Relaxed structures from a DFT study of interstitial Ir in SiC (P63mc)

They can include metastable forms and reference structures, such as a clean host or a free molecule. Learned potentials proposed many of the starting structures, and made any amorphous part.

A periodic cell (C200IrSi200, net moment 1 μB), relaxed in r2SCAN:
401
Lattice="15.3894 0 0 -7.6947 13.3276 0 0 0 20.1543" pbc="T T T"
Si 1.536 2.664 -0.001
Si -0.003 5.331 -0.001
Si 3.075 5.33 -0.002
C 7.67 7.957 1.823
C 6.102 10.687 1.819
C 3.082 0.003 1.887
C 6.158 0.002 1.884
C 9.231 0 1.884
C 12.303 0.001 1.883
C 15.384 0.002 1.89
C 1.536 2.665 1.89
C 4.617 2.662 1.883
C 7.694 2.66 1.882
C 10.771 2.66 1.883
C 13.847 2.664 1.887
C -0.004 5.331 1.889
C 3.074 5.329 1.889
C 6.149 5.318 1.881
C 9.23 5.305 1.855
C 12.309 5.325 1.887
C -4.6 7.983 1.86
C -1.539 8 1.89
C 1.533 7.998 1.887
C 4.607 7.998 1.888
C -3.064 10.675 1.859
C -0.004 10.666 1.882
C 3.06 10.665 1.878
C 9.216 10.682 1.86
Si 7.604 9.755 2.421
Si -0.005 1.777 2.518
Si 3.08 1.781 2.515
Si 6.157 1.776 2.515
Si 9.232 1.775 2.515
Si 12.308 1.774 2.515
Si -1.542 4.439 2.517
Si 1.534 4.442 2.518
Si 4.612 4.436 2.514
Si 7.693 4.435 2.51
Si 10.768 4.434 2.513
Si -3.077 7.103 2.505
Si -0.003 7.109 2.517
Si 3.069 7.107 2.517
Si 6.144 7.096 2.5
Si 9.233 7.079 2.473
Si -4.598 9.78 2.482
Si -1.539 9.781 2.516
Si 1.529 9.777 2.515
Si 4.594 9.78 2.512
Si -6.155 12.444 2.505
Si -3.071 12.442 2.514
Si 0 12.441 2.516
Si 3.071 12.439 2.514
Si 6.146 12.436 2.505
C 7.198 9.621 4.248
Ir 9.063 9.105 4.283
C -0.006 1.787 4.415
C 3.092 1.814 4.412
C 6.16 1.783 4.415
C 9.235 1.774 4.414
C 12.314 1.771 4.413
C -1.537 4.435 4.414
C 1.531 4.443 4.415
C 4.599 4.424 4.412
C 7.687 4.42 4.414
C 10.782 4.412 4.415
C 6.06 7.024 4.405
C 9.25 6.951 4.369
C -3.04 7.08 4.408
C -0.002 7.105 4.414
C 3.05 7.099 4.413
C -4.402 9.818 4.401
C -1.505 9.785 4.419
C 1.517 9.772 4.413
C 4.515 9.776 4.414
C 0.008 12.444 4.416
C 3.071 12.442 4.414
C 6.15 12.442 4.411
C -3.05 12.468 4.419
C -6.121 12.574 4.411
Si 6.176 0.016 5.042
Si 9.236 0.004 5.039
Si 12.306 0.002 5.037
Si 15.375 0.021 5.043
Si 3.128 0.072 5.044
Si 10.778 2.649 5.039
Si 1.537 2.672 5.038
Si 4.623 2.672 5.04
Si 7.697 2.655 5.04
Si 13.848 2.665 5.037
Si -0.004 5.33 5.037
Si 3.068 5.326 5.037
Si 6.13 5.275 5.041
Si 12.316 5.307 5.037
Si -1.522 8.005 5.039
Si 1.527 7.997 5.037
Si 4.57 7.997 5.033
Si 0.011 10.67 5.042
Si 3.028 10.668 5.042
Si 9.24 5.271 5.05
Si -4.511 7.922 5.116
Si -2.993 10.704 5.075
Si 6.024 10.674 5.057
Si 7.522 7.796 5.159
Si -5.865 10.98 5.218
C 0 0.009 6.931
C 3.097 0.018 6.94
C 6.167 0.007 6.936
C 9.237 0.002 6.932
C 12.312 0 6.93
C -1.539 2.666 6.928
C 1.541 2.668 6.928
C 4.622 2.67 6.932
C 7.699 2.664 6.933
C 10.776 2.66 6.931
C -3.077 5.327 6.93
C -0.001 5.332 6.928
C 3.076 5.331 6.927
C 6.153 5.32 6.934
C 9.236 5.318 6.942
C -1.535 8.001 6.931
C 1.536 7.998 6.928
C 4.607 7.997 6.927
C 0.008 10.668 6.935
C 3.071 10.666 6.934
C 6.149 10.666 6.942
C -4.596 7.986 6.968
C 7.664 7.965 6.994
C -6.114 10.727 7.026
C -3.05 10.678 6.963
Si 9.235 8.892 7.538
Si 1.544 0.896 7.564
Si 4.633 0.901 7.571
Si 7.703 0.891 7.566
Si 10.775 0.887 7.563
Si 13.848 0.893 7.562
Si 6.159 3.549 7.567
Si 9.238 3.544 7.569
Si 0 3.555 7.559
Si 3.08 3.556 7.56
Si 12.313 3.551 7.561
Si -1.538 6.22 7.56
Si 1.538 6.221 7.558
Si 4.614 6.217 7.56
Si 7.692 6.188 7.595
Si 10.775 6.202 7.579
Si -3.058 8.895 7.581
Si 0.004 8.89 7.563
Si 3.071 8.888 7.561
Si 6.134 8.888 7.578
Si -4.568 11.587 7.626
Si -1.516 11.562 7.581
Si 1.542 11.555 7.568
Si 4.61 11.555 7.571
Si 7.686 11.57 7.575
C 9.234 8.888 9.444
C 1.543 0.889 9.459
C 4.625 0.894 9.464
C 7.7 0.891 9.461
C 10.775 0.888 9.458
C 13.851 0.89 9.456
C 9.237 3.55 9.462
C 0.001 3.555 9.454
C 3.08 3.555 9.456
C 6.159 3.553 9.461
C 12.313 3.554 9.457
C -1.539 6.221 9.456
C 1.539 6.22 9.454
C 4.618 6.22 9.456
C 7.697 6.208 9.477
C 10.773 6.215 9.467
C -3.072 8.891 9.469
C 0.001 8.888 9.458
C 3.076 8.886 9.457
C 6.15 8.888 9.467
C -4.595 11.565 9.497
C -1.527 11.557 9.471
C 1.541 11.553 9.462
C 4.614 11.553 9.463
C 7.691 11.555 9.465
Si 0.001 0.004 10.083
Si 3.086 0.012 10.097
Si 6.163 0.005 10.089
Si 9.237 0.002 10.083
Si 12.312 0.002 10.082
Si -1.537 2.667 10.079
Si 1.54 2.668 10.08
Si 4.619 2.669 10.084
Si 7.698 2.665 10.085
Si 10.776 2.664 10.082
Si -3.075 5.33 10.083
Si 0.001 5.332 10.078
Si 3.078 5.332 10.078
Si 6.154 5.328 10.088
Si 9.237 5.324 10.091
Si -4.617 7.999 10.078
Si -1.535 7.997 10.084
Si 1.539 7.997 10.079
Si 4.613 7.996 10.083
Si 7.696 7.997 10.078
Si -6.152 10.665 10.08
Si -3.063 10.667 10.1
Si 0.007 10.664 10.087
Si 3.077 10.663 10.083
Si 6.152 10.665 10.087
C 0.001 0.003 11.969
C 3.08 0.007 11.979
C 6.158 0.003 11.974
C 9.235 0.001 11.97
C 12.313 0.001 11.969
C -1.538 2.667 11.967
C 1.54 2.667 11.968
C 4.617 2.668 11.971
C 7.695 2.666 11.971
C 10.775 2.665 11.969
C -3.076 5.331 11.969
C 0 5.332 11.966
C 3.077 5.332 11.967
C 6.154 5.33 11.972
C 9.236 5.329 11.974
C -4.617 7.998 11.966
C -1.537 7.996 11.97
C 1.539 7.996 11.967
C 4.615 7.996 11.969
C 7.696 7.997 11.966
C -6.154 10.663 11.967
C -3.072 10.663 11.981
C 0.003 10.662 11.973
C 3.078 10.662 11.969
C 6.155 10.663 11.971
Si 0.001 1.779 12.599
Si 3.078 1.782 12.604
Si 6.156 1.779 12.601
Si 9.235 1.778 12.599
Si 12.313 1.778 12.598
Si -1.537 4.443 12.598
Si 1.539 4.444 12.598
Si 4.615 4.444 12.601
Si 7.694 4.442 12.6
Si 10.775 4.442 12.6
Si -3.077 7.108 12.598
Si 0.001 7.107 12.599
Si 3.077 7.107 12.598
Si 6.155 7.109 12.597
Si 9.234 7.109 12.597
Si -4.616 9.774 12.599
Si -1.535 9.773 12.604
Si 1.54 9.772 12.6
Si 4.616 9.773 12.599
Si 7.695 9.774 12.597
Si -6.155 12.441 12.599
Si -3.076 12.442 12.605
Si 0.002 12.44 12.601
Si 3.079 12.439 12.598
Si 6.156 12.441 12.599
C 0 1.779 14.492
C 3.076 1.78 14.495
C 6.154 1.778 14.493
C 9.234 1.777 14.492
C 12.313 1.778 14.49
C -1.538 4.443 14.492
C 1.538 4.443 14.493
C 4.614 4.443 14.493
C 7.693 4.442 14.492
C 10.774 4.442 14.491
C -3.078 7.108 14.491
C 0 7.107 14.493
C 3.076 7.107 14.492
C 6.154 7.108 14.49
C 9.233 7.108 14.49
C -4.617 9.774 14.491
C -1.538 9.772 14.495
C 1.538 9.772 14.491
C 4.615 9.773 14.49
C 7.694 9.774 14.489
C -6.156 12.44 14.492
C -3.078 12.441 14.495
C 0 12.439 14.494
C 3.078 12.439 14.491
C 6.156 12.441 14.491
Si -0.001 0.002 15.113
Si 3.077 0.002 15.115
Si 6.155 0.001 15.115
Si 9.234 0 15.114
Si 12.311 0.002 15.111
Si -1.539 2.666 15.115
Si 1.538 2.667 15.117
Si 4.615 2.667 15.117
Si 7.694 2.666 15.114
Si 10.774 2.665 15.113
Si -3.077 5.331 15.114
Si -0.001 5.331 15.117
Si 3.076 5.331 15.116
Si 6.153 5.331 15.112
Si 9.234 5.33 15.11
Si -4.617 7.996 15.113
Si -1.539 7.995 15.115
Si 1.538 7.996 15.116
Si 4.614 7.995 15.112
Si 7.694 7.996 15.111
Si -6.157 10.662 15.112
Si -3.078 10.662 15.114
Si 0 10.661 15.115
Si 3.076 10.661 15.111
Si 6.154 10.662 15.11
C -0.002 0.002 17
C 3.076 0.002 17.001
C 6.154 0.001 17.001
C 9.232 0 17.001
C 12.31 0.003 16.996
C -1.54 2.666 17.004
C 1.537 2.666 17.006
C 4.614 2.665 17.004
C 7.692 2.664 16.999
C 10.773 2.664 16.999
C -3.078 5.33 17.001
C -0.002 5.33 17.005
C 3.075 5.33 17.005
C 6.151 5.328 16.997
C 9.234 5.327 16.994
C -4.618 7.995 16.999
C -1.54 7.995 17.002
C 1.536 7.995 17.003
C 4.612 7.994 16.998
C 7.692 7.994 16.996
C -3.078 10.662 16.999
C -0.001 10.661 17
C 3.072 10.66 16.996
C 6.151 10.663 16.995
C 9.232 10.662 16.998
Si 1.537 0.888 17.634
Si 4.615 0.888 17.632
Si 7.693 0.888 17.631
Si 10.771 0.888 17.63
Si 13.848 0.888 17.632
Si 9.233 3.55 17.626
Si -0.002 3.554 17.636
Si 3.076 3.554 17.635
Si 6.154 3.552 17.63
Si 12.31 3.553 17.632
Si -1.541 6.219 17.635
Si 1.537 6.219 17.635
Si 4.614 6.219 17.632
Si 7.692 6.212 17.619
Si 10.771 6.217 17.626
Si -3.078 8.885 17.628
Si -0.002 8.885 17.633
Si 3.075 8.885 17.631
Si 6.15 8.884 17.622
Si 9.232 8.884 17.627
Si -4.617 11.552 17.627
Si -1.539 11.552 17.627
Si 1.536 11.551 17.63
Si 4.607 11.554 17.619
Si 7.691 11.552 17.623
C 1.537 0.887 19.53
C 4.616 0.888 19.526
C 7.693 0.888 19.525
C 10.769 0.888 19.524
C 13.847 0.888 19.528
C 6.153 3.549 19.524
C 9.232 3.544 19.515
C -0.003 3.553 19.531
C 3.076 3.553 19.531
C 12.309 3.552 19.527
C -1.542 6.22 19.531
C 1.536 6.219 19.531
C 4.614 6.218 19.528
C 7.691 6.203 19.503
C 10.77 6.213 19.517
C -3.076 8.887 19.519
C -0.003 8.886 19.528
C 3.073 8.885 19.526
C 6.146 8.885 19.509
C 9.23 8.883 19.519
C -4.616 11.553 19.516
C -1.536 11.555 19.517
C 1.532 11.552 19.523
C 4.597 11.558 19.503
C 7.685 11.554 19.513
Si 3.079 -0.001 20.149
Si 6.156 0 20.148
Si 9.231 0 20.148
Si 12.305 -0.001 20.146
Si 4.616 2.663 20.149
Si 7.694 2.662 20.147
Si 10.77 2.662 20.148
Si 6.154 5.325 20.145
Si 9.23 5.317 20.131
Si 12.307 5.328 20.15
Si -4.614 7.992 20.135
Si 4.613 7.998 20.148
Si 7.684 7.978 20.115
Si -6.161 10.669 20.132
Si -3.073 10.668 20.135
Si -0.004 10.665 20.148
Si 3.068 10.665 20.144
Si 6.131 10.672 20.112
Si 7.69 13.325 20.15
Si 13.847 2.664 20.151
Si -1.542 7.999 20.151
Si 1.535 7.998 20.151

A periodic cell (C200IrSi200, charge -1), relaxed in r2SCAN:
401
Lattice="15.3894 0 0 -7.6947 13.3276 0 0 0 20.1543" pbc="T T T"
Si 6.17 0 0.009
Si 9.232 0.001 0.001
Si -1.518 2.642 0.009
Si 4.62 2.668 0.001
Si 7.698 2.667 0.001
Si 10.778 2.663 0.002
Si -3.076 5.327 0.003
Si -0.005 5.339 0.007
Si 3.085 5.345 0.009
Si 6.158 5.335 0.001
Si 9.235 5.333 0.002
Si -4.62 8.001 0.003
Si -1.541 7.996 0.004
Si 1.537 7.996 0.004
Si 4.616 7.996 0.001
Si 7.695 8.004 0.002
Si -6.166 10.693 0.009
Si -3.075 10.655 0.007
Si -0.002 10.662 0.004
Si 3.072 10.66 0.001
Ir 1.248 0.721 1.166
C 9.232 0.001 1.89
C 4.645 2.682 1.89
C 7.701 2.668 1.891
C 10.769 2.665 1.892
C 13.823 2.676 1.905
C -3.082 5.336 1.891
C -0.008 5.347 1.898
C 6.161 5.337 1.891
C 9.235 5.332 1.891
C 3.088 5.358 1.897
C -4.615 7.992 1.891
C -1.54 7.997 1.892
C 1.538 8 1.894
C 4.616 7.996 1.89
C 7.692 7.995 1.892
C -3.069 10.648 1.898
C 6.138 10.643 1.884
C 9.229 10.634 1.905
C 0.001 10.661 1.894
C 3.073 10.66 1.891
C -1.511 13.324 1.897
C 4.591 13.323 1.884
C 1.589 2.793 1.962
C -4.482 13.309 1.962
Si 6.169 1.774 2.523
Si 9.235 1.777 2.521
Si 12.303 1.769 2.531
Si 7.697 4.444 2.52
Si 10.773 4.442 2.521
Si -1.546 4.452 2.528
Si 1.543 4.489 2.547
Si 4.621 4.457 2.523
Si -3.079 7.108 2.522
Si -0.004 7.115 2.524
Si 3.083 7.119 2.525
Si 6.156 7.11 2.521
Si 9.232 7.11 2.521
Si -4.613 9.764 2.528
Si -1.536 9.768 2.524
Si 1.538 9.774 2.523
Si 4.612 9.765 2.52
Si 7.683 9.771 2.531
Si -3.036 12.421 2.547
Si 0.012 12.439 2.525
Si 3.067 12.441 2.52
C 7.605 13.276 2.527
Si 3.138 1.812 2.579
Si 6.082 12.397 2.581
Si -0.08 1.842 2.676
Si -6.14 12.338 2.676
C 6.161 1.778 4.423
C 9.236 1.778 4.419
C 12.317 1.773 4.432
C 4.619 4.448 4.423
C 7.696 4.444 4.418
C 10.773 4.443 4.419
C -1.543 4.454 4.427
C 1.548 4.479 4.443
C -3.077 7.109 4.42
C 0 7.115 4.421
C 3.081 7.116 4.422
C 6.157 7.11 4.419
C 9.234 7.11 4.419
C -4.609 9.766 4.427
C -1.534 9.771 4.421
C 1.539 9.774 4.419
C 4.61 9.763 4.419
C 7.693 9.781 4.432
C -3.042 12.43 4.443
C 0.008 12.439 4.422
C 3.065 12.439 4.419
C 3.086 1.782 4.46
C 0.006 1.859 4.528
C -6.083 12.404 4.528
C 6.078 12.395 4.48
Si 7.688 13.324 4.925
Si 9.234 0 5.042
Si 7.698 2.667 5.041
Si 10.776 2.665 5.043
Si -3.079 5.335 5.043
Si 6.158 5.334 5.041
Si 9.235 5.332 5.04
Si -4.614 7.995 5.043
Si -1.538 7.998 5.042
Si 1.54 8 5.042
Si 4.616 7.997 5.042
Si 7.695 8.001 5.043
Si 0.003 10.662 5.042
Si 3.078 10.663 5.039
Si 6.171 -0.001 5.051
Si -1.547 2.688 5.085
Si 1.552 2.703 5.076
Si 4.625 2.671 5.056
Si 0.001 5.341 5.05
Si 3.084 5.346 5.051
Si -6.141 10.645 5.085
Si -3.07 10.659 5.05
Si 6.138 10.651 5.069
Si -4.579 13.321 5.076
Si 4.598 13.319 5.069
C 6.163 0.005 6.941
C 9.234 0.003 6.934
C 15.387 -0.001 6.9
C 4.626 2.672 6.944
C 7.698 2.668 6.932
C 10.771 2.669 6.935
C -3.08 5.333 6.935
C -0.002 5.336 6.939
C 3.085 5.336 6.941
C 6.159 5.333 6.932
C 9.235 5.332 6.931
C -4.617 7.995 6.935
C -1.539 7.997 6.933
C 1.54 7.998 6.932
C 4.619 7.997 6.934
C 7.696 7.994 6.935
C -3.075 10.659 6.939
C 0.001 10.663 6.932
C 3.078 10.663 6.931
C 3.095 0.006 6.958
C 12.301 0.006 6.952
C 1.552 2.678 6.958
C 13.839 2.676 6.961
C 9.236 10.648 6.961
C 6.154 10.651 6.952
Si 1.531 0.885 7.548
Si 4.624 0.894 7.574
Si 7.699 0.892 7.564
Si 10.77 0.893 7.569
Si 13.859 0.883 7.553
Si 0.001 3.557 7.569
Si 3.086 3.559 7.574
Si 6.162 3.558 7.565
Si 9.234 3.556 7.561
Si 12.306 3.558 7.573
Si -1.541 6.221 7.563
Si 1.541 6.221 7.562
Si 4.621 6.222 7.564
Si 7.697 6.22 7.561
Si 10.773 6.22 7.562
Si -3.078 8.884 7.563
Si 0 8.886 7.56
Si 3.08 8.886 7.559
Si 6.158 8.882 7.569
Si 9.233 8.879 7.573
Si -4.614 11.552 7.569
Si -1.537 11.553 7.562
Si 1.54 11.553 7.559
Si 4.617 11.552 7.564
Si 7.694 11.562 7.553
C 1.538 0.889 9.451
C 4.623 0.893 9.465
C 7.697 0.892 9.458
C 10.769 0.893 9.462
C 13.85 0.889 9.454
C 0 3.558 9.461
C 3.084 3.558 9.465
C 6.16 3.557 9.46
C 9.233 3.557 9.458
C 12.306 3.558 9.465
C -1.541 6.221 9.458
C 1.54 6.221 9.458
C 4.62 6.221 9.458
C 7.696 6.219 9.458
C 10.771 6.22 9.458
C -3.079 8.883 9.458
C 0 8.886 9.456
C 3.078 8.885 9.455
C 6.157 8.88 9.462
C 9.234 8.879 9.465
C -4.615 11.55 9.461
C -1.538 11.552 9.458
C 1.538 11.552 9.455
C 4.615 11.55 9.458
C 7.694 11.551 9.454
Si 0 0.001 10.07
Si 3.078 0.002 10.072
Si 6.159 0.002 10.079
Si 9.233 0.002 10.079
Si 12.311 0.002 10.072
Si 1.54 2.665 10.072
Si 4.622 2.669 10.082
Si 7.697 2.668 10.08
Si 10.769 2.668 10.082
Si 13.849 2.666 10.074
Si -3.08 5.333 10.081
Si -0.001 5.333 10.077
Si 3.081 5.334 10.079
Si 6.158 5.333 10.08
Si 9.234 5.332 10.08
Si -4.617 7.995 10.081
Si -1.54 7.997 10.079
Si 1.539 7.997 10.077
Si 4.618 7.996 10.079
Si 7.695 7.994 10.082
Si -3.077 10.661 10.077
Si 0 10.663 10.077
Si 3.077 10.662 10.075
Si 6.157 10.661 10.072
Si 9.232 10.661 10.074
C 3.079 0 11.96
C 6.159 0.001 11.965
C 9.231 0.001 11.966
C 12.307 0.001 11.96
C 15.387 0 11.957
C 1.539 2.668 11.96
C 4.62 2.668 11.967
C 7.695 2.667 11.969
C 10.769 2.667 11.969
C 13.847 2.668 11.961
C -3.08 5.333 11.969
C -0.002 5.335 11.963
C 3.079 5.334 11.965
C 6.156 5.332 11.969
C 9.233 5.331 11.97
C -4.617 7.995 11.969
C -1.54 7.997 11.968
C 1.538 7.997 11.966
C 4.615 7.995 11.966
C 7.694 7.994 11.969
C -3.076 10.66 11.963
C -0.001 10.662 11.966
C 3.074 10.661 11.962
C 6.153 10.659 11.96
C 9.233 10.659 11.961
Si -0.002 1.778 12.582
Si 3.079 1.778 12.587
Si 6.157 1.777 12.597
Si 9.233 1.777 12.599
Si 12.309 1.777 12.59
Si -1.54 4.445 12.592
Si 1.538 4.448 12.586
Si 4.617 4.444 12.597
Si 7.694 4.443 12.6
Si 10.772 4.443 12.6
Si -3.078 7.109 12.6
Si -0.001 7.109 12.596
Si 3.076 7.109 12.596
Si 6.155 7.108 12.599
Si 9.233 7.108 12.6
Si -4.616 9.773 12.592
Si -1.539 9.773 12.596
Si 1.537 9.773 12.595
Si 4.613 9.772 12.589
Si 7.693 9.772 12.59
Si -6.156 12.438 12.582
Si -3.074 12.437 12.586
Si 0 12.438 12.596
Si 3.074 12.437 12.589
Si 6.151 12.437 12.58
C -0.003 1.779 14.471
C 3.079 1.778 14.476
C 6.157 1.776 14.49
C 9.232 1.776 14.493
C 12.308 1.776 14.483
C -1.541 4.447 14.484
C 4.616 4.445 14.49
C 7.694 4.443 14.495
C 10.771 4.443 14.494
C 1.537 4.453 14.473
C -3.079 7.108 14.495
C -0.002 7.11 14.49
C 3.075 7.11 14.49
C 6.154 7.108 14.493
C 9.233 7.108 14.494
C -4.614 9.771 14.484
C -1.539 9.772 14.49
C 1.534 9.772 14.49
C 4.607 9.769 14.48
C 7.692 9.772 14.483
C -6.156 12.436 14.471
C -3.07 12.434 14.473
C -0.001 12.437 14.49
C 3.068 12.434 14.48
C 6.144 12.433 14.466
Si -1.541 2.67 15.096
Si 1.537 2.678 15.082
Si 4.616 2.666 15.108
Si 7.694 2.665 15.117
Si 10.772 2.665 15.115
Si -3.079 5.331 15.117
Si -0.001 5.334 15.109
Si 3.075 5.334 15.11
Si 6.154 5.332 15.117
Si 9.233 5.331 15.119
Si -4.618 7.997 15.117
Si -1.54 7.997 15.117
Si 1.536 7.996 15.115
Si 4.613 7.996 15.113
Si 7.693 7.997 15.115
Si -6.154 10.66 15.096
Si -3.076 10.661 15.109
Si -0.002 10.661 15.115
Si 3.072 10.659 15.109
Si 6.144 10.657 15.091
Si -4.608 13.321 15.082
Si -1.539 13.325 15.11
Si 1.536 13.325 15.113
Si 4.605 13.321 15.091
Si 7.684 13.322 15.075
C -1.544 2.674 16.978
C 1.536 2.685 16.95
C 4.618 2.667 16.994
C 7.694 2.665 17.005
C 10.772 2.665 17.004
C -3.079 5.331 17.006
C -0.002 5.334 16.997
C 3.076 5.334 16.998
C 6.155 5.332 17.005
C 9.233 5.331 17.006
C -4.618 7.997 17.006
C -1.54 7.996 17.005
C 1.535 7.996 17.004
C 4.611 7.994 17.001
C 7.693 7.997 17.004
C 6.136 10.65 16.97
C -6.151 10.655 16.978
C -3.077 10.66 16.997
C -0.003 10.661 17.004
C 3.07 10.658 16.998
C -4.602 13.317 16.95
C -1.538 13.326 16.998
C 1.534 13.325 17.001
C 4.596 13.318 16.97
C 7.678 13.319 16.951
Si 1.554 0.898 17.527
Si 4.617 0.889 17.62
Si 7.693 0.887 17.635
Si 10.766 0.886 17.63
Si 13.816 0.895 17.566
Si -0.002 3.554 17.615
Si 3.078 3.555 17.62
Si 6.155 3.554 17.636
Si 9.234 3.554 17.638
Si 12.312 3.553 17.639
Si -1.54 6.22 17.637
Si 1.537 6.218 17.635
Si 4.614 6.219 17.635
Si 7.694 6.221 17.638
Si 10.772 6.22 17.638
Si -3.079 8.886 17.637
Si -0.002 8.884 17.638
Si 3.074 8.883 17.635
Si 6.149 8.881 17.63
Si 9.233 8.887 17.639
Si 1.535 11.549 17.635
Si 4.609 11.547 17.62
Si 7.683 11.519 17.566
Si -4.618 11.55 17.615
Si -1.542 11.551 17.635
C 1.643 0.949 19.3
C 13.781 0.891 19.445
C 7.661 11.49 19.445
C 4.652 0.897 19.517
C 7.701 0.889 19.529
C 10.763 0.886 19.525
C 12.322 3.548 19.536
C -0.012 3.572 19.513
C 3.102 3.581 19.517
C 6.161 3.558 19.53
C 9.238 3.555 19.532
C -1.542 6.223 19.532
C 1.538 6.221 19.533
C 4.62 6.225 19.529
C 7.697 6.224 19.532
C 10.773 6.221 19.532
C -3.077 8.882 19.532
C -0.002 8.885 19.533
C 3.074 8.883 19.531
C 6.149 8.879 19.525
C 9.233 8.899 19.536
C -4.608 11.532 19.513
C 1.535 11.55 19.531
C 4.606 11.545 19.519
C -1.539 11.55 19.533
Si 7.638 13.295 19.787
Si 1.546 2.752 20.116
Si 6.139 10.653 20.148
Si -4.539 13.292 20.116
Si 4.599 13.319 20.148
